Relaxed structures: Cmcm YGe(111) on Cmcm YSi(111)

1 cell of YGe(111) on 1 of YSi(111), with [1-10] along [1-10]; the film is strained by −1.0% and −1.7% in the plane and +0.6% along its normal. The learned potential PET-MAD placed the film on the substrate, for up to three pairs of terminations. DFT then relaxed up to 6 Å on each side of the interface, with the rest of the substrate held and the rest of the film rigid, and the same atoms of each slab alone.

The interface (10 Ge, 10 Si and 20 Y atoms), relaxed in r2SCAN+rVV10:
40
Lattice="5.6806 0 0 1.6095 5.5152 0 0 0 40.32" pbc="T T F"
Si 4.682 2.175 7.178
Y 6.125 4.796 7.414
Y 1.816 1.488 7.986
Si 3.33 4.025 8.048
Si 4.741 4.933 9.942
Y 4.602 1.985 10.118
Y 1.849 4.118 10.708
Si 1.685 1.178 10.888
Si 3.153 2.051 12.675
Y 4.588 4.625 12.853
Y 5.921 1.244 13.457
Si 1.675 3.817 13.635
Si 3.151 4.7 15.426
Y 2.985 1.758 15.603
Y 5.92 3.889 16.21
Si 5.749 0.941 16.39
Si 1.539 1.833 18.178
Y 2.989 4.407 18.352
Y 4.302 1.019 18.961
Si 5.731 3.582 19.127
Ge 1.618 4.464 20.954
Y 1.367 1.555 21.115
Y 4.346 3.699 21.745
Ge 4.072 0.79 21.912
Ge 5.742 1.671 23.77
Y 1.401 4.277 23.919
Y 2.768 0.906 24.565
Ge 4.115 3.51 24.709
Ge 5.785 4.399 26.582
Y 5.512 1.488 26.732
Y 2.812 3.635 27.368
Ge 2.537 0.724 27.518
Ge 4.203 1.61 29.398
Y 5.55 4.216 29.548
Y 1.234 0.855 30.169
Ge 2.593 3.458 30.301
Y 4.023 1.404 32.328
Ge 4.195 4.358 32.333
Y 1.353 3.644 32.928
Ge 1.135 0.783 33.169

The strained slab of Cmcm YGe(111) alone (10 Ge and 10 Y atoms), relaxed in r2SCAN+rVV10:
20
Lattice="5.6806 0 0 1.6095 5.5152 0 0 0 25.6" pbc="T T F"
Ge 1.474 4.308 6.657
Y 1.274 1.419 6.924
Ge 4.115 0.723 7.466
Y 4.289 3.665 7.535
Ge 5.745 1.619 9.554
Y 1.408 4.227 9.656
Y 2.782 0.862 10.282
Ge 4.113 3.472 10.452
Ge 5.781 4.368 12.331
Y 5.507 1.456 12.481
Y 2.808 3.604 13.117
Ge 2.533 0.693 13.267
Ge 4.199 1.579 15.147
Y 5.546 4.184 15.297
Y 1.23 0.824 15.918
Ge 2.589 3.427 16.05
Y 4.019 1.373 18.078
Ge 4.191 4.327 18.082
Y 1.349 3.613 18.677
Ge 1.131 0.752 18.918
